Relaxed structures: P-4m2 InGaP2(100) [zincblende (110)] on I-42d CuGaS2(101)

4 cells of InGaP2(100) on 3 of CuGaS2(101), with [02-1] along [1-3-1]; the film is strained by +2.7% and −0.1% in the plane and −1.0% along its normal. The learned potential PET-MAD placed the film on the substrate, for up to three pairs of terminations. DFT then relaxed up to 6 Å on each side of the interface, with the rest of the substrate held and the rest of the film rigid, and the same atoms of each slab alone.

The interface (30 Cu, 54 Ga, 24 In, 48 P and 60 S atoms), relaxed in r2SCAN+rVV10:
216
Lattice="7.9583 5.8653 0 -7.9583 5.8653 0 0 0 60.48" pbc="T T F"
S -6.631 5.031 7.091
S -1.326 5.031 7.091
S 3.98 5.031 7.091
S 1.266 2.735 8.079
S -1.387 8.601 8.079
S 3.919 8.601 8.079
Ga -5.686 6.636 8.217
Ga -0.381 6.636 8.217
Ga 4.925 6.636 8.217
Ga -2.661 4.394 8.771
Ga 2.645 4.394 8.771
Ga -0.008 10.259 8.771
S -3.904 6.236 9.5
S 1.401 6.236 9.5
S 6.707 6.236 9.5
Cu 0.099 2.175 9.96
Cu -2.554 8.04 9.96
Cu 2.752 8.04 9.96
S -1.339 3.873 10.601
S 3.967 3.873 10.601
S 1.314 9.738 10.601
Cu -5.339 5.646 11.182
Cu -0.033 5.646 11.182
Cu 5.272 5.646 11.182
S 1.327 1.569 11.794
S -1.326 7.435 11.794
S 3.98 7.435 11.794
Ga -2.653 3.332 12.383
Ga 2.653 3.332 12.383
Ga 0 9.197 12.383
S -3.982 5.098 12.975
S 1.324 5.098 12.975
S 6.629 5.098 12.975
Ga 0 0.999 13.566
Ga -2.653 6.865 13.566
Ga 2.653 6.865 13.566
S -1.326 2.767 14.16
S -3.979 8.632 14.16
S 1.326 8.632 14.16
Cu -5.306 4.532 14.749
Cu 0 4.532 14.749
Cu 5.306 4.532 14.749
S -6.629 6.298 15.341
S -1.324 6.298 15.341
S 3.982 6.298 15.341
Cu -2.653 2.199 15.932
Cu 2.653 2.199 15.932
Cu 0 8.065 15.932
S -3.979 3.964 16.521
S 1.326 3.964 16.521
S -1.326 9.83 16.521
Ga -2.653 5.732 17.115
Ga 2.653 5.732 17.115
Ga 0 11.597 17.115
S -1.329 1.633 17.707
S -3.982 7.498 17.707
S 1.324 7.498 17.707
Ga 0 3.399 18.298
Ga -2.653 9.264 18.298
Ga 2.653 9.264 18.298
S -6.632 5.166 18.892
S -1.326 5.166 18.892
S 3.979 5.166 18.892
Cu -5.306 6.931 19.481
Cu 0 6.932 19.481
Cu 5.306 6.931 19.481
S 1.329 2.832 20.073
S -1.324 8.698 20.073
S 3.982 8.698 20.073
Cu -2.653 4.599 20.664
Cu 2.653 4.599 20.664
Cu 0 10.464 20.664
S -3.979 6.364 21.253
S 1.326 6.364 21.253
S 6.632 6.364 21.253
Ga 0 2.266 21.847
Ga -2.653 8.131 21.847
Ga 2.653 8.131 21.847
S -1.329 4.032 22.438
S 3.977 4.032 22.438
S 1.324 9.898 22.438
Ga -5.306 5.798 23.03
Ga 0 5.798 23.03
Ga 5.306 5.799 23.03
S 1.326 1.701 23.624
S -1.326 7.566 23.624
S 3.979 7.566 23.624
Cu -2.653 3.466 24.213
Cu 2.653 3.466 24.213
Cu 0 9.331 24.213
S -3.969 5.226 24.797
S 1.341 5.248 24.782
S 6.656 5.251 24.79
Cu 0.02 1.146 25.427
Cu -2.592 6.948 25.44
Cu 2.711 6.977 25.448
S -3.91 8.756 25.911
S -1.349 2.897 25.981
S 1.312 8.712 25.953
Ga -5.306 4.615 26.541
Ga -0.016 4.655 26.517
Ga 5.351 4.651 26.561
S -6.595 6.399 27.171
S 4.08 6.456 27.215
S -1.371 6.34 27.286
Ga 2.723 2.308 27.671
Ga -0.01 8.147 27.739
Ga -2.588 2.377 27.856
S 1.464 4.157 28.159
S -1.238 9.995 28.311
S -4.105 4.041 28.391
Cu 2.384 6.173 28.61
Cu -7.705 5.744 29.093
Cu -2.663 5.724 29.126
S -1.038 1.901 29.439
S -3.955 7.676 29.445
S 1.104 7.642 29.664
Cu -2.822 9.52 29.838
Cu 1.978 9.737 29.759
Cu 0.242 3.63 29.975
P -6.854 5.231 31.32
P -2.876 5.137 31.409
P 5.005 5.031 31.524
In -4.846 6.692 31.645
P 0.972 4.841 31.653
In 2.923 6.392 31.652
In -0.84 6.554 31.656
In 6.922 6.591 31.689
P 3.056 8.331 33.298
Ga 1.079 9.711 33.324
Ga -2.855 3.797 33.362
P -0.908 8.387 33.382
P -0.929 2.412 33.528
P 3.059 2.456 33.542
Ga 5.01 3.798 33.515
Ga 1.052 3.718 33.649
P -6.875 5.102 35.392
P -2.893 5.098 35.398
In -0.934 6.745 35.385
In 3.059 6.77 35.375
In -0.919 0.801 35.474
P 5.026 5.143 35.467
P 1.068 5.174 35.497
In -4.879 6.67 35.456
P -0.918 2.442 37.401
P 3.061 2.442 37.401
Ga -2.907 3.78 37.401
Ga 1.072 3.78 37.401
Ga 5.051 3.78 37.401
P -0.918 8.307 37.401
P 3.061 8.307 37.401
Ga 1.072 9.645 37.401
In -0.918 0.846 39.374
P -6.887 5.13 39.374
P -2.908 5.13 39.374
P 1.072 5.13 39.374
P 5.051 5.13 39.374
In -4.897 6.711 39.374
In -0.918 6.711 39.374
In 3.061 6.711 39.374
P -0.918 2.442 41.347
P 3.061 2.442 41.347
Ga -2.907 3.78 41.347
Ga 1.072 3.78 41.347
Ga 5.051 3.78 41.347
P -0.918 8.307 41.347
P 3.061 8.307 41.347
Ga 1.072 9.645 41.347
In -0.918 0.846 43.32
P -6.887 5.13 43.32
P -2.908 5.13 43.32
P 1.072 5.13 43.32
P 5.051 5.13 43.32
In -4.897 6.711 43.32
In -0.918 6.711 43.32
In 3.061 6.711 43.32
P -0.918 2.442 45.293
P 3.061 2.442 45.293
Ga -2.907 3.78 45.293
Ga 1.072 3.78 45.293
Ga 5.051 3.78 45.293
P -0.918 8.307 45.293
P 3.061 8.307 45.293
Ga 1.072 9.645 45.293
In -0.918 0.846 47.266
P -6.887 5.13 47.266
P -2.908 5.13 47.266
P 1.072 5.13 47.266
P 5.051 5.13 47.266
In -4.897 6.711 47.266
In -0.918 6.711 47.266
In 3.061 6.711 47.266
Ga -2.904 3.762 49.205
Ga 1.075 3.762 49.205
Ga 5.054 3.762 49.205
Ga 1.075 9.627 49.205
P -0.916 2.415 49.267
P 3.064 2.415 49.267
P -0.915 8.281 49.267
P 3.064 8.281 49.267
P -6.887 5.149 51.16
P -2.908 5.149 51.16
P 1.072 5.149 51.16
P 5.051 5.149 51.16
In -0.916 0.857 51.325
In -4.895 6.723 51.325
In -0.916 6.723 51.325
In 3.063 6.723 51.325
Ga -2.912 3.417 52.729
Ga 1.068 3.417 52.729
Ga -2.912 9.283 52.729
Ga 1.068 9.283 52.729
P -0.922 2.355 53.415
P 3.057 2.355 53.415
P -0.922 8.22 53.415
P 3.057 8.22 53.415

The strained slab of P-4m2 InGaP2(100) [zincblende (110)] alone (24 Ga, 24 In and 48 P atoms), relaxed in r2SCAN+rVV10:
96
Lattice="7.9583 5.8653 0 -7.9583 5.8653 0 0 0 35.84" pbc="T T F"
P -2.919 4.941 6.886
P 1.06 4.941 6.886
P 5.039 4.941 6.886
P 1.06 10.807 6.886
In -4.909 6.311 7.449
In -0.93 6.31 7.449
In 3.05 6.31 7.449
In 7.029 6.311 7.449
Ga -2.917 3.78 8.95
Ga 1.063 3.78 8.95
Ga 5.042 3.78 8.949
Ga 1.062 9.645 8.95
P -0.927 2.435 8.972
P 3.053 2.435 8.972
P -0.927 8.3 8.972
P 3.052 8.3 8.972
In -0.927 0.832 10.985
P -6.896 5.101 10.97
P -2.916 5.101 10.97
P 1.063 5.101 10.97
P 5.042 5.1 10.969
In -4.906 6.698 10.985
In -0.926 6.698 10.985
In 3.053 6.697 10.985
P -0.926 2.437 12.946
P 3.053 2.437 12.946
Ga -2.916 3.775 12.946
Ga 1.063 3.775 12.946
Ga 5.042 3.775 12.946
P -0.926 8.302 12.946
P 3.053 8.302 12.946
Ga 1.063 9.64 12.946
In -0.926 0.841 14.919
P -6.895 5.125 14.919
P -2.916 5.125 14.919
P 1.063 5.125 14.919
P 5.042 5.125 14.919
In -4.905 6.706 14.919
In -0.926 6.706 14.919
In 3.053 6.706 14.919
P -0.926 2.437 16.892
P 3.053 2.437 16.892
Ga -2.916 3.775 16.892
Ga 1.063 3.775 16.892
Ga 5.042 3.775 16.892
P -0.926 8.302 16.892
P 3.053 8.302 16.892
Ga 1.063 9.64 16.892
In -0.926 0.841 18.865
P -6.895 5.125 18.865
P -2.916 5.125 18.865
P 1.063 5.125 18.865
P 5.042 5.125 18.865
In -4.905 6.706 18.865
In -0.926 6.706 18.865
In 3.053 6.706 18.865
P -0.926 2.437 20.838
P 3.053 2.437 20.838
Ga -2.916 3.775 20.838
Ga 1.063 3.775 20.838
Ga 5.042 3.775 20.838
P -0.926 8.302 20.838
P 3.053 8.302 20.838
Ga 1.063 9.64 20.838
In -0.926 0.841 22.811
P -6.895 5.125 22.811
P -2.916 5.125 22.811
P 1.063 5.125 22.811
P 5.042 5.125 22.811
In -4.905 6.706 22.811
In -0.926 6.706 22.811
In 3.053 6.706 22.811
Ga -2.913 3.757 24.749
Ga 1.066 3.757 24.749
Ga 5.045 3.757 24.749
Ga 1.066 9.622 24.749
P -0.924 2.41 24.812
P 3.055 2.41 24.812
P -0.924 8.275 24.812
P 3.055 8.275 24.812
P -6.895 5.144 26.705
P -2.916 5.144 26.705
P 1.063 5.144 26.705
P 5.042 5.144 26.705
In -0.925 0.852 26.87
In -4.904 6.717 26.87
In -0.925 6.717 26.87
In 3.055 6.717 26.87
Ga -2.92 3.412 28.274
Ga 1.059 3.412 28.274
Ga -2.92 9.277 28.274
Ga 1.059 9.277 28.274
P -0.931 2.349 28.96
P 3.048 2.349 28.96
P -0.931 8.215 28.96
P 3.048 8.215 28.96

The interface (30 Cu, 54 Ga, 24 In, 48 P and 60 S atoms), relaxed in r2SCAN+rVV10:
216
Lattice="7.9583 5.8653 0 -7.9583 5.8653 0 0 0 60.48" pbc="T T F"
S -6.631 5.031 7.17
S -1.326 5.031 7.17
S 3.98 5.031 7.17
S 1.266 2.735 8.157
S -1.387 8.601 8.157
S 3.919 8.601 8.157
Ga -5.686 6.636 8.295
Ga -0.381 6.636 8.295
Ga 4.925 6.636 8.295
Ga -2.661 4.394 8.849
Ga 2.645 4.394 8.849
Ga -0.008 10.259 8.849
S -3.904 6.236 9.578
S 1.401 6.236 9.578
S 6.707 6.236 9.578
Cu 0.099 2.175 10.038
Cu -2.554 8.04 10.038
Cu 2.752 8.04 10.038
S -1.339 3.873 10.68
S 3.967 3.873 10.68
S 1.314 9.738 10.68
Cu -5.339 5.646 11.261
Cu -0.033 5.646 11.261
Cu 5.272 5.646 11.261
S 1.327 1.569 11.872
S -1.326 7.435 11.872
S 3.98 7.435 11.872
Ga -2.653 3.332 12.462
Ga 2.653 3.332 12.462
Ga 0 9.197 12.462
S -3.982 5.098 13.053
S 1.324 5.098 13.053
S 6.629 5.098 13.053
Ga 0 0.999 13.645
Ga -2.653 6.865 13.645
Ga 2.653 6.865 13.645
S -1.326 2.767 14.238
S -3.979 8.632 14.238
S 1.326 8.632 14.238
Cu -5.306 4.532 14.828
Cu 0 4.532 14.828
Cu 5.306 4.532 14.828
S -6.629 6.298 15.419
S -1.324 6.298 15.419
S 3.982 6.298 15.419
Cu -2.653 2.199 16.011
Cu 2.653 2.199 16.011
Cu 0 8.065 16.011
S -3.979 3.964 16.6
S 1.326 3.964 16.6
S -1.326 9.83 16.6
Ga -2.653 5.732 17.194
Ga 2.653 5.732 17.194
Ga 0 11.597 17.194
S -1.329 1.633 17.785
S -3.982 7.498 17.785
S 1.324 7.498 17.785
Ga 0 3.399 18.377
Ga -2.653 9.264 18.377
Ga 2.653 9.264 18.377
S -6.632 5.166 18.97
S -1.326 5.166 18.97
S 3.979 5.166 18.97
Cu -5.306 6.931 19.559
Cu 0 6.932 19.559
Cu 5.306 6.931 19.559
S 1.329 2.832 20.151
S -1.324 8.698 20.151
S 3.982 8.698 20.151
Cu -2.653 4.599 20.743
Cu 2.653 4.599 20.743
Cu 0 10.464 20.743
S -3.979 6.364 21.332
S 1.326 6.364 21.332
S 6.632 6.364 21.332
Ga 0 2.266 21.926
Ga -2.653 8.131 21.926
Ga 2.653 8.131 21.926
S -1.329 4.032 22.517
S 3.977 4.032 22.517
S 1.324 9.898 22.517
Ga -5.306 5.798 23.108
Ga 0 5.798 23.108
Ga 5.306 5.799 23.108
S 1.326 1.701 23.702
S -1.326 7.566 23.702
S 3.979 7.566 23.702
Cu -2.653 3.466 24.291
Cu 2.653 3.466 24.291
Cu 0 9.331 24.291
S -3.956 5.241 24.864
S 1.345 5.237 24.869
S 6.641 5.25 24.865
Cu 0.047 1.122 25.515
Cu -2.671 7.029 25.475
Cu 2.721 6.961 25.532
S -1.349 2.85 26.036
S 1.373 8.744 26.017
S 3.955 2.916 26.084
Ga -5.254 4.63 26.637
Ga -0.013 4.622 26.59
Ga 5.282 4.683 26.61
S -1.32 6.408 27.203
S -6.51 6.456 27.251
S 3.953 6.386 27.388
Ga 0.019 8.173 27.768
Ga -2.59 2.278 27.893
Ga 2.688 2.384 27.942
S -1.182 10.056 28.243
S -3.935 4.083 28.416
S 1.21 4.09 28.428
Cu -0.17 0.305 28.731
Cu -2.477 5.767 29.072
Cu 2.595 5.805 29.155
S 1.202 7.664 29.623
S -3.738 7.779 29.585
S -1.383 1.843 29.765
Cu -0.707 3.992 29.773
Cu 2.3 9.561 29.835
Cu -2.521 9.573 29.976
P -1.679 5.41 31.247
P -5.859 5.26 31.339
P 2.297 5.237 31.386
P 6.043 5.035 31.606
Ga -3.872 6.53 31.582
Ga 0.346 6.595 31.632
Ga 0.033 0.453 31.731
Ga 4.191 6.327 32.053
In 2.234 3.61 33.344
In -1.734 3.778 33.263
P 0.176 2.094 33.424
In 2.162 9.614 33.396
P -3.782 7.874 33.524
P 0.259 7.969 33.544
P 4.212 8.099 33.525
In -1.792 9.412 33.592
Ga 0.202 0.749 35.435
P -1.757 5.24 35.383
P 2.217 5.218 35.376
P -5.775 5.266 35.435
Ga 4.185 6.612 35.45
P 6.175 5.277 35.459
Ga -3.769 6.551 35.476
Ga 0.242 6.569 35.459
P 0.214 2.084 37.406
In -1.775 3.665 37.406
In 2.204 3.665 37.406
P -3.765 7.949 37.406
P 0.214 7.949 37.406
P 4.194 7.949 37.406
In -1.775 9.53 37.406
In 2.204 9.53 37.406
Ga 0.215 0.734 39.378
P -5.754 5.261 39.379
P -1.775 5.261 39.379
P 2.204 5.261 39.379
P 6.183 5.261 39.379
Ga -3.765 6.599 39.378
Ga 0.215 6.599 39.378
Ga 4.194 6.599 39.378
P 0.214 2.084 41.351
In -1.775 3.665 41.352
In 2.204 3.665 41.352
P -3.765 7.949 41.351
P 0.214 7.949 41.351
P 4.194 7.949 41.351
In -1.775 9.53 41.352
In 2.204 9.53 41.352
Ga 0.215 0.734 43.324
P -5.754 5.261 43.325
P -1.775 5.261 43.325
P 2.204 5.261 43.325
P 6.183 5.261 43.325
Ga -3.765 6.599 43.324
Ga 0.215 6.599 43.324
Ga 4.194 6.599 43.324
P 0.214 2.084 45.297
In -1.775 3.665 45.297
In 2.204 3.665 45.297
P -3.765 7.949 45.297
P 0.214 7.949 45.297
P 4.194 7.949 45.297
In -1.775 9.53 45.297
In 2.204 9.53 45.297
Ga 0.215 0.734 47.27
P -5.754 5.261 47.27
P -1.775 5.261 47.27
P 2.204 5.261 47.27
P 6.183 5.261 47.27
Ga -3.765 6.599 47.27
Ga 0.215 6.599 47.27
Ga 4.194 6.599 47.27
In -1.773 3.653 49.219
In 2.206 3.653 49.219
In -1.774 9.518 49.219
In 2.206 9.518 49.219
P 0.215 2.053 49.25
P -3.764 7.918 49.25
P 0.215 7.918 49.25
P 4.194 7.918 49.25
P -5.753 5.247 51.24
P -1.774 5.247 51.24
P 2.205 5.247 51.24
P 6.184 5.247 51.24
Ga 0.217 0.721 51.263
Ga -3.762 6.586 51.263
Ga 0.217 6.586 51.263
Ga 4.196 6.586 51.263
In -1.781 3.261 52.761
In 2.198 3.261 52.761
In -1.781 9.126 52.761
In 2.198 9.126 52.761
P 0.209 1.897 53.336
P -3.77 7.763 53.336
P 0.209 7.763 53.336
P 4.188 7.763 53.336

The strained slab of P-4m2 InGaP2(100) [zincblende (110)] alone (24 Ga, 24 In and 48 P atoms), relaxed in r2SCAN+rVV10:
96
Lattice="7.9583 5.8653 0 -7.9583 5.8653 0 0 0 35.84" pbc="T T F"
P -5.759 5.17 6.872
P -1.779 5.169 6.872
P 2.199 5.168 6.871
P 6.177 5.169 6.872
Ga 0.209 0.35 7.577
Ga -3.769 6.215 7.577
Ga 0.21 6.215 7.577
Ga 4.188 6.215 7.577
In -1.778 3.675 8.962
In 2.201 3.675 8.962
In -1.779 9.541 8.962
In 2.2 9.541 8.962
P 0.211 2.101 9.133
P -3.768 7.966 9.133
P 0.211 7.967 9.133
P 4.19 7.967 9.133
P -5.757 5.231 11.024
P -1.778 5.231 11.024
P 2.201 5.231 11.024
P 6.18 5.231 11.024
Ga 0.211 0.712 11.09
Ga -3.768 6.577 11.09
Ga 0.212 6.577 11.09
Ga 4.19 6.577 11.09
P 0.21 2.076 13.029
In -1.779 3.658 13.029
In 2.2 3.658 13.029
P -3.769 7.942 13.029
P 0.21 7.942 13.029
P 4.189 7.942 13.029
In -1.779 9.523 13.029
In 2.2 9.523 13.029
Ga 0.211 0.726 15.002
P -5.758 5.254 15.002
P -1.779 5.254 15.002
P 2.2 5.254 15.002
P 6.179 5.254 15.002
Ga -3.768 6.592 15.002
Ga 0.211 6.592 15.002
Ga 4.19 6.592 15.002
P 0.21 2.076 16.975
In -1.779 3.658 16.975
In 2.2 3.658 16.975
P -3.769 7.942 16.975
P 0.21 7.942 16.975
P 4.189 7.942 16.975
In -1.779 9.523 16.975
In 2.2 9.523 16.975
Ga 0.211 0.726 18.948
P -5.758 5.254 18.948
P -1.779 5.254 18.948
P 2.2 5.254 18.948
P 6.179 5.254 18.948
Ga -3.768 6.592 18.948
Ga 0.211 6.592 18.948
Ga 4.19 6.592 18.948
P 0.21 2.076 20.921
In -1.779 3.658 20.921
In 2.2 3.658 20.921
P -3.769 7.942 20.921
P 0.21 7.942 20.921
P 4.189 7.942 20.921
In -1.779 9.523 20.921
In 2.2 9.523 20.921
Ga 0.211 0.726 22.894
P -5.758 5.254 22.894
P -1.779 5.254 22.894
P 2.2 5.254 22.894
P 6.179 5.254 22.894
Ga -3.768 6.592 22.894
Ga 0.211 6.592 22.894
Ga 4.19 6.592 22.894
In -1.778 3.646 24.842
In 2.202 3.646 24.842
In -1.778 9.511 24.842
In 2.202 9.511 24.842
P 0.211 2.045 24.874
P -3.768 7.91 24.874
P 0.211 7.91 24.874
P 4.19 7.91 24.874
Ga 0.213 0.714 26.887
P -5.757 5.24 26.863
P -1.778 5.24 26.863
P 2.201 5.24 26.863
P 6.18 5.24 26.863
Ga -3.766 6.579 26.887
Ga 0.213 6.579 26.887
Ga 4.192 6.579 26.887
In -1.785 3.253 28.385
In 2.194 3.253 28.385
In -1.785 9.119 28.385
In 2.194 9.119 28.385
P 0.205 1.89 28.959
P -3.774 7.755 28.959
P 0.205 7.755 28.959
P 4.184 7.755 28.959

The interface (30 Cu, 54 Ga, 24 In, 48 P and 60 S atoms), relaxed in r2SCAN+rVV10:
216
Lattice="7.9583 5.8653 0 -7.9583 5.8653 0 0 0 60.48" pbc="T T F"
S -1.647 1.563 7.11
S -4.299 7.428 7.11
S 1.006 7.428 7.11
Cu -0.073 0.267 7.664
Cu -2.726 6.132 7.664
Cu 2.58 6.132 7.664
Cu -0.305 2.854 8.317
Cu -2.958 8.719 8.317
Cu 2.348 8.719 8.317
S -6.537 4.95 8.616
S -1.231 4.95 8.616
S 4.074 4.95 8.616
Ga -5.22 6.821 9.067
Ga 0.085 6.821 9.067
Ga 5.391 6.821 9.067
S 1.361 2.685 9.773
S -1.292 8.55 9.773
S 4.013 8.55 9.773
Ga -2.66 4.486 10.362
Ga 2.645 4.486 10.362
Ga -0.008 10.351 10.362
S -3.987 6.245 10.947
S 1.318 6.245 10.947
S 6.624 6.245 10.947
Cu 0.001 2.138 11.524
Cu -2.652 8.004 11.524
Cu 2.654 8.004 11.524
S -1.324 3.899 12.124
S 3.982 3.899 12.124
S 1.329 9.764 12.124
Cu -5.306 5.665 12.715
Cu 0 5.665 12.715
Cu 5.306 5.665 12.715
S 1.326 1.565 13.304
S -1.326 7.43 13.304
S 3.979 7.43 13.304
Ga -2.653 3.332 13.898
Ga 2.653 3.332 13.898
Ga 0 9.197 13.898
S -3.982 5.098 14.489
S 1.324 5.098 14.489
S 6.629 5.098 14.489
Ga 0 0.999 15.081
Ga -2.653 6.865 15.081
Ga 2.653 6.865 15.081
S -1.326 2.767 15.675
S -3.979 8.632 15.675
S 1.326 8.632 15.675
Cu -5.306 4.532 16.264
Cu 0 4.532 16.264
Cu 5.306 4.532 16.264
S -6.629 6.298 16.855
S -1.324 6.298 16.855
S 3.982 6.298 16.855
Cu -2.653 2.199 17.447
Cu 2.653 2.199 17.447
Cu 0 8.065 17.447
S -3.979 3.964 18.036
S 1.326 3.964 18.036
S -1.326 9.83 18.036
Ga -2.653 5.732 18.63
Ga 2.653 5.732 18.63
Ga 0 11.597 18.63
S -1.329 1.633 19.221
S -3.982 7.498 19.221
S 1.324 7.498 19.221
Ga 0 3.399 19.813
Ga -2.653 9.264 19.813
Ga 2.653 9.264 19.813
S -6.632 5.166 20.407
S -1.326 5.166 20.407
S 3.979 5.166 20.407
Cu -5.306 6.931 20.996
Cu 0 6.932 20.996
Cu 5.306 6.931 20.996
S 1.329 2.832 21.587
S -1.324 8.698 21.587
S 3.982 8.698 21.587
Cu -2.653 4.599 22.179
Cu 2.653 4.599 22.179
Cu 0 10.464 22.179
S -3.979 6.364 22.768
S 1.326 6.364 22.768
S 6.632 6.364 22.768
Ga 0 2.266 23.362
Ga -2.653 8.131 23.362
Ga 2.653 8.131 23.362
S -1.329 4.032 23.953
S 3.977 4.032 23.953
S 1.324 9.898 23.953
Ga -5.307 5.803 24.537
Ga -0.01 5.796 24.524
Ga 5.304 5.808 24.532
S -1.304 7.574 25.139
S 3.989 7.585 25.126
S 1.306 1.691 25.159
Cu 2.654 3.442 25.717
Cu 0.019 9.338 25.747
Cu -2.531 3.39 25.825
S -3.908 5.2 26.237
S 1.3 5.194 26.281
S 6.682 5.283 26.274
Cu 2.535 7.036 26.786
Cu -2.609 6.957 26.911
Cu -0.004 1.196 27.005
S -3.909 8.758 27.429
S 1.322 8.819 27.559
S -1.393 2.852 27.752
Ga -5.257 4.764 27.997
Ga 5.262 4.759 27.957
Ga 0.042 4.614 28.094
S 3.843 6.42 28.515
S -1.249 6.433 28.668
S -6.483 6.51 28.677
Ga 2.922 2.348 29.335
Ga 0.027 8.309 29.384
Ga -3.004 2.314 29.459
S 1.473 4.105 29.802
S -4.017 4.323 29.829
S -1.496 9.982 29.759
In -1.792 6.011 31.249
P -3.818 7.552 31.349
In 2.426 5.877 31.376
P 0.289 1.572 31.461
P 0.398 7.404 31.521
P 4.543 7.25 31.614
In -5.71 5.899 31.674
In 6.535 5.721 31.764
P -1.648 4.303 33.233
Ga -3.551 2.879 33.438
Ga 0.316 2.856 33.385
P -5.592 4.14 33.449
P 2.296 4.262 33.378
Ga -3.729 8.768 33.415
Ga 0.381 8.698 33.512
P -1.645 9.928 33.571
In -1.662 5.787 35.331
P 0.338 1.561 35.404
In -5.641 5.811 35.396
In 2.364 5.8 35.386
In 6.329 5.819 35.422
P 0.358 7.338 35.442
P -3.654 7.384 35.376
P 4.347 7.403 35.409
Ga -3.633 2.874 37.368
Ga 0.346 2.874 37.368
P -5.622 4.212 37.369
P -1.643 4.212 37.369
P 2.336 4.212 37.369
Ga -3.633 8.739 37.368
Ga 0.346 8.739 37.368
P -1.643 10.077 37.369
P 0.346 1.524 39.342
In -5.622 5.808 39.342
In -1.643 5.808 39.342
In 2.336 5.808 39.342
In 6.315 5.808 39.342
P -3.633 7.389 39.342
P 0.346 7.389 39.342
P 4.325 7.389 39.342
Ga -3.633 2.874 41.314
Ga 0.346 2.874 41.314
P -5.622 4.212 41.315
P -1.643 4.212 41.315
P 2.336 4.212 41.315
Ga -3.633 8.739 41.314
Ga 0.346 8.739 41.314
P -1.643 10.077 41.315
P 0.346 1.524 43.287
In -5.622 5.808 43.288
In -1.643 5.808 43.288
In 2.336 5.808 43.288
In 6.315 5.808 43.288
P -3.633 7.389 43.287
P 0.346 7.389 43.287
P 4.325 7.389 43.287
Ga -3.633 2.874 45.26
Ga 0.346 2.874 45.26
P -5.622 4.212 45.261
P -1.643 4.212 45.261
P 2.336 4.212 45.261
Ga -3.633 8.739 45.26
Ga 0.346 8.739 45.26
P -1.643 10.077 45.261
P 0.346 1.524 47.233
In -5.622 5.808 47.233
In -1.643 5.808 47.233
In 2.336 5.808 47.233
In 6.315 5.808 47.233
P -3.633 7.389 47.233
P 0.346 7.389 47.233
P 4.325 7.389 47.233
Ga -3.63 2.892 49.172
Ga 0.349 2.892 49.172
P -5.62 4.239 49.234
P -1.641 4.239 49.234
P 2.338 4.239 49.234
Ga -3.63 8.757 49.172
Ga 0.349 8.757 49.172
P -1.641 10.104 49.234
P 0.346 1.504 51.127
P -3.633 7.37 51.127
P 0.346 7.37 51.127
P 4.325 7.37 51.127
In -5.621 5.797 51.292
In -1.642 5.797 51.292
In 2.338 5.797 51.292
In 6.317 5.797 51.292
Ga -3.637 3.237 52.696
Ga 0.342 3.237 52.696
Ga 4.321 3.237 52.696
Ga 0.342 9.102 52.696
P -5.627 4.299 53.383
P -1.648 4.299 53.383
P 2.331 4.299 53.383
P -1.648 10.164 53.383
